Relaxed structures: P-4m2 Si3Ge(210) [diamond structure (310)] on Pnma TcP3(100)

2 cells of Si3Ge(210) on 6 of TcP3(100), with [1-2-1] along [001]; the film is strained by +4.5% and −3.8% in the plane and +0.1% along its normal. The learned potential PET-MAD placed the film on the substrate, for up to three pairs of terminations. DFT then relaxed up to 6 Å on each side of the interface, with the rest of the substrate held and the rest of the film rigid, and the same atoms of each slab alone.

The interface (Ge26H12P108Si78Tc36), relaxed in r2SCAN+rVV10:
260
Lattice="0 10.2587 0 -9.3166 -5.1293 0 0 0 60.48" pbc="T T F"
P -7 -2.682 7.305
P -7 2.448 7.305
P -3.894 2.448 7.305
P -0.789 2.448 7.305
P -3.894 7.577 7.305
P -0.789 7.577 7.305
Tc -8.55 -4.248 8.207
Tc -8.55 0.881 8.207
Tc -5.444 0.881 8.207
Tc -2.339 0.881 8.207
Tc -5.444 6.01 8.207
Tc -2.339 6.011 8.207
P -6.997 -0.877 8.522
P -3.892 -0.877 8.522
P -6.997 4.252 8.522
P -3.892 4.252 8.522
P -0.786 4.252 8.522
P -0.786 9.382 8.522
P -8.542 -3.274 10.193
P -8.542 1.855 10.193
P -5.436 1.855 10.193
P -2.331 1.855 10.193
P -5.436 6.985 10.193
P -2.331 6.985 10.193
P -6.99 -1.76 10.566
P -3.885 -1.76 10.566
P -6.99 3.37 10.566
P -3.885 3.37 10.566
P -0.779 3.37 10.566
P -0.779 8.499 10.566
P -8.54 -4.209 12.194
P -8.54 0.92 12.194
P -5.435 0.92 12.194
P -2.329 0.92 12.194
P -5.435 6.05 12.194
P -2.329 6.05 12.194
Tc -6.987 -0.766 12.684
Tc -3.882 -0.766 12.684
Tc -6.987 4.364 12.684
Tc -3.882 4.364 12.684
Tc -0.776 4.364 12.684
Tc -0.776 9.493 12.684
P -8.54 -2.452 13.549
P -5.435 -2.452 13.549
P -8.54 2.677 13.549
P -5.435 2.677 13.549
P -2.329 2.677 13.549
P -2.329 7.807 13.549
P -6.987 0.112 14.879
P -3.882 0.113 14.879
P -0.776 0.113 14.879
P -6.987 5.242 14.879
P -3.882 5.242 14.879
P -0.776 5.242 14.879
Tc -8.54 -3.33 15.745
Tc -8.54 1.799 15.745
Tc -5.435 1.799 15.745
Tc -2.329 1.799 15.745
Tc -5.435 6.928 15.745
Tc -2.329 6.928 15.745
P -6.987 -1.644 16.235
P -3.882 -1.644 16.235
P -6.987 3.485 16.235
P -3.882 3.485 16.235
P -0.776 3.485 16.235
P -0.776 8.614 16.235
P -8.54 -4.376 17.858
P -8.54 0.754 17.858
P -5.435 0.754 17.858
P -2.329 0.754 17.858
P -5.435 5.883 17.858
P -2.329 5.883 17.858
P -6.987 -0.754 18.242
P -3.882 -0.754 18.242
P -6.987 4.376 18.242
P -3.882 4.376 18.242
P -0.776 4.376 18.242
P -0.776 9.505 18.242
P -8.54 -3.485 19.865
P -8.54 1.644 19.865
P -5.435 1.644 19.865
P -2.329 1.644 19.865
P -5.435 6.774 19.865
P -2.329 6.774 19.865
Tc -6.987 -1.799 20.355
Tc -3.882 -1.799 20.355
Tc -6.987 3.33 20.355
Tc -3.882 3.33 20.355
Tc -0.776 3.33 20.355
Tc -0.776 8.46 20.355
P -8.54 -0.112 21.22
P -5.435 -0.112 21.22
P -2.329 -0.113 21.22
P -8.54 5.017 21.22
P -5.435 5.017 21.22
P -2.329 5.017 21.22
P -6.987 -2.677 22.551
P -6.987 2.452 22.551
P -3.882 2.452 22.551
P -0.776 2.452 22.551
P -3.882 7.582 22.551
P -0.776 7.582 22.551
Tc -8.54 -4.364 23.416
Tc -8.54 0.766 23.416
Tc -5.435 0.766 23.416
Tc -2.329 0.766 23.416
Tc -5.435 5.895 23.416
Tc -2.329 5.895 23.416
P -6.995 -0.904 23.918
P -3.856 -0.918 23.927
P -6.98 4.211 23.877
P -3.883 4.21 23.942
P -0.794 4.205 23.909
P -0.788 9.335 23.926
P -5.414 7.017 25.393
P -8.562 -3.289 25.48
P -8.517 1.794 25.506
P -5.445 1.77 25.509
P -2.343 1.791 25.648
P -2.34 6.843 25.721
P -6.992 3.306 25.839
P -6.995 -1.81 25.928
P -0.777 3.343 25.94
P -3.84 -1.811 25.962
P -3.909 3.295 25.979
P -0.803 8.398 25.958
P -5.48 6 27.231
P -8.558 -4.245 27.43
P -5.467 0.844 27.533
P -8.438 0.926 27.523
P -2.419 0.952 27.773
Tc -7.038 4.386 27.836
P -2.315 5.855 27.875
Tc -0.76 9.45 27.937
Tc -0.481 4.339 28.011
Tc -3.951 -0.871 28.117
Tc -4.191 4.31 28.118
Tc -6.928 -0.896 28.242
P -5.415 -2.683 28.687
P -8.457 2.797 28.728
P -8.594 -2.599 28.805
P -5.652 2.587 28.801
P -2.27 2.946 28.835
P -2.287 7.93 29.059
Ge -5.739 5.442 29.806
Si -8.57 -0.216 30.039
Si -5.375 -0.441 30.222
Si -3.647 3.576 30.486
Si -8.93 -3.548 30.933
Ge -8.634 1.991 30.853
Si -4.882 1.64 31.315
Si -1.463 8.053 31.262
Si -0.081 3.693 31.79
Si -6.726 6.189 31.755
Ge -1.202 0.105 32.08
Ge -5.754 -1.95 32.236
Si -2.266 4.527 32.215
Si -6.872 2.378 32.354
Si -3.3 1.045 33.047
Si -2.205 6.768 33.079
Si -6.829 4.483 33.334
Si -7.776 -1.304 33.392
Si -8.941 5.251 34.021
Si -4.169 7.79 33.981
Ge -7.67 0.927 34.105
Ge -3.022 3.22 34.051
Si -3.925 -0.304 34.888
Si -5.105 4.182 34.919
Si -0.531 6.761 34.853
Si -8.61 -2.83 34.956
Si -6.014 0.629 35.774
Si -1.356 3.194 35.774
Ge -4.888 6.38 35.792
Ge -0.23 8.945 35.792
Si -6.983 -3.005 36.638
Si -2.325 -0.44 36.638
Si -5.823 2.797 36.666
Si -1.165 5.362 36.666
Ge -6.751 -0.801 37.524
Ge -2.093 1.764 37.524
Si -7.877 3.707 37.506
Si -3.219 6.272 37.506
Si -8.846 0.073 38.37
Si -4.188 2.638 38.37
Si -7.686 5.875 38.398
Si -3.028 8.44 38.398
Si -5.082 -0.909 39.238
Si -0.424 1.655 39.238
Ge -8.614 2.277 39.256
Ge -3.956 4.841 39.256
Si -4.891 1.259 40.13
Si -0.233 3.823 40.13
Si -6.051 5.715 40.103
Si -1.393 8.28 40.103
Ge -5.819 -2.34 40.989
Ge -1.161 0.225 40.989
Si -6.946 2.168 40.971
Si -2.287 4.733 40.971
Si -7.915 -1.466 41.835
Si -3.256 1.099 41.835
Si -6.755 4.336 41.862
Si -2.096 6.901 41.862
Ge -7.683 0.738 42.721
Ge -3.024 3.303 42.721
Si -8.809 5.246 42.703
Si -4.151 7.81 42.703
Si -8.618 -2.845 43.594
Si -3.96 -0.28 43.594
Si -5.12 4.176 43.567
Si -0.462 6.741 43.567
Si -6.014 0.629 44.435
Si -1.356 3.194 44.435
Ge -4.888 6.38 44.453
Ge -0.23 8.945 44.453
Si -6.983 -3.005 45.299
Si -2.325 -0.44 45.299
Si -5.823 2.797 45.327
Si -1.165 5.362 45.327
Ge -6.751 -0.801 46.185
Ge -2.093 1.764 46.185
Si -7.877 3.707 46.167
Si -3.219 6.272 46.167
Si -8.852 0.067 47.038
Si -4.194 2.632 47.038
Si -7.683 5.873 47.043
Si -3.025 8.438 47.043
Si -5.065 -0.918 47.894
Si -0.407 1.646 47.894
Ge -8.603 2.265 47.93
Ge -3.944 4.83 47.93
Si -6.057 5.715 48.734
Si -1.399 8.28 48.734
Si -4.87 1.24 48.803
Si -0.212 3.804 48.803
Ge -5.816 -2.348 49.633
Ge -1.158 0.216 49.633
Si -6.919 2.122 49.648
Si -2.261 4.687 49.648
Si -6.813 4.319 50.441
Si -2.155 6.884 50.441
Si -7.897 -1.518 50.509
Si -3.238 1.047 50.509
Si -8.816 5.139 51.331
Si -4.158 7.704 51.331
Ge -7.534 0.649 51.401
Ge -2.876 3.214 51.401
H -5.842 4.42 51.565
H -1.184 6.985 51.565
H -8.769 1.132 52.145
H -4.111 3.696 52.145
Si -8.267 -3.043 52.255
Si -3.609 -0.478 52.255
H -6.417 0.63 52.433
H -1.758 3.195 52.433
H -9.305 4.19 52.374
H -4.647 6.755 52.374
H -6.971 -3.172 52.975
H -2.313 -0.608 52.975
H -9.264 -2.573 53.249
H -4.606 -0.008 53.249

The strained slab of P-4m2 Si3Ge(210) [diamond structure (310)] alone (Ge26H12Si78), relaxed in r2SCAN+rVV10:
116
Lattice="0 10.2587 0 -9.3166 -5.1293 0 0 0 38.4" pbc="T T F"
Ge -6.287 4.452 7.387
Si -5.647 -0.464 8.248
Ge -8.277 2.769 8.305
Si -7.816 0.449 8.434
Si -4.348 3.63 8.674
Si -1.386 8.289 8.945
Si -8.946 -3.418 9.247
Si -0.138 3.999 9.282
Si -6.701 5.94 9.339
Si -4.804 1.435 9.436
Si -2.418 4.614 9.991
Ge -5.81 -2.165 10.072
Ge -1.164 0.149 10.156
Si -6.913 2.202 10.302
Si -2.06 6.898 10.83
Si -7.907 -1.513 11.14
Si -3.209 1.053 11.083
Si -6.854 4.427 11.175
Si -4.132 7.74 11.81
Ge -2.997 3.277 11.915
Ge -7.737 0.727 12.002
Si -8.883 5.228 11.994
Si -0.571 6.688 12.731
Si -3.956 -0.362 12.795
Si -5.124 4.139 12.777
Si -8.651 -2.888 12.872
Si -6.024 0.576 13.657
Si -1.366 3.14 13.657
Ge -4.898 6.327 13.675
Ge -0.24 8.891 13.675
Si -6.994 -3.058 14.521
Si -2.335 -0.494 14.521
Si -5.833 2.744 14.549
Si -1.175 5.309 14.549
Ge -6.762 -0.854 15.407
Ge -2.103 1.71 15.407
Si -7.888 3.653 15.389
Si -3.229 6.218 15.389
Si -8.857 0.019 16.254
Si -4.199 2.584 16.254
Si -7.697 5.822 16.281
Si -3.038 8.386 16.281
Si -5.093 -0.963 17.122
Si -0.434 1.602 17.122
Ge -8.625 2.223 17.14
Ge -3.967 4.788 17.14
Si -4.902 1.205 18.013
Si -0.244 3.77 18.013
Si -6.062 5.662 17.986
Si -1.404 8.226 17.986
Ge -5.83 -2.393 18.872
Ge -1.172 0.171 18.872
Si -6.956 2.115 18.854
Si -2.298 4.679 18.854
Si -7.925 -1.519 19.718
Si -3.267 1.045 19.718
Si -6.765 4.283 19.746
Si -2.107 6.847 19.746
Ge -7.693 0.684 20.604
Ge -3.035 3.249 20.604
Si -8.819 5.192 20.586
Si -4.161 7.757 20.586
Si -8.629 -2.898 21.478
Si -3.97 -0.334 21.478
Si -5.13 4.123 21.45
Si -0.472 6.688 21.45
Si -6.024 0.576 22.318
Si -1.366 3.14 22.318
Ge -4.898 6.327 22.336
Ge -0.24 8.891 22.336
Si -6.994 -3.058 23.183
Si -2.335 -0.494 23.183
Si -5.833 2.744 23.21
Si -1.175 5.309 23.21
Ge -6.762 -0.854 24.069
Ge -2.103 1.71 24.069
Si -7.888 3.653 24.05
Si -3.229 6.218 24.05
Si -8.862 0.013 24.922
Si -4.204 2.578 24.922
Si -7.694 5.82 24.926
Si -3.035 8.384 24.926
Si -5.076 -0.972 25.777
Si -0.417 1.593 25.777
Ge -8.613 2.212 25.813
Ge -3.955 4.776 25.813
Si -6.068 5.662 26.618
Si -1.409 8.226 26.618
Si -4.881 1.186 26.686
Si -0.222 3.751 26.686
Ge -5.826 -2.402 27.517
Ge -1.168 0.163 27.517
Si -6.93 2.069 27.531
Si -2.271 4.633 27.531
Si -6.824 4.266 28.324
Si -2.166 6.831 28.324
Si -7.907 -1.571 28.392
Si -3.249 0.993 28.392
Si -8.826 5.086 29.214
Si -4.168 7.651 29.214
Ge -7.544 0.596 29.284
Ge -2.886 3.161 29.284
H -5.852 4.367 29.448
H -1.194 6.931 29.448
H -8.78 1.078 30.028
H -4.121 3.643 30.028
Si -8.278 -3.096 30.138
Si -3.619 -0.531 30.138
H -6.427 0.577 30.316
H -1.769 3.142 30.316
H -9.315 4.137 30.257
H -4.657 6.701 30.257
H -6.982 -3.226 30.859
H -2.324 -0.661 30.859
H -9.275 -2.627 31.132
H -4.616 -0.062 31.132
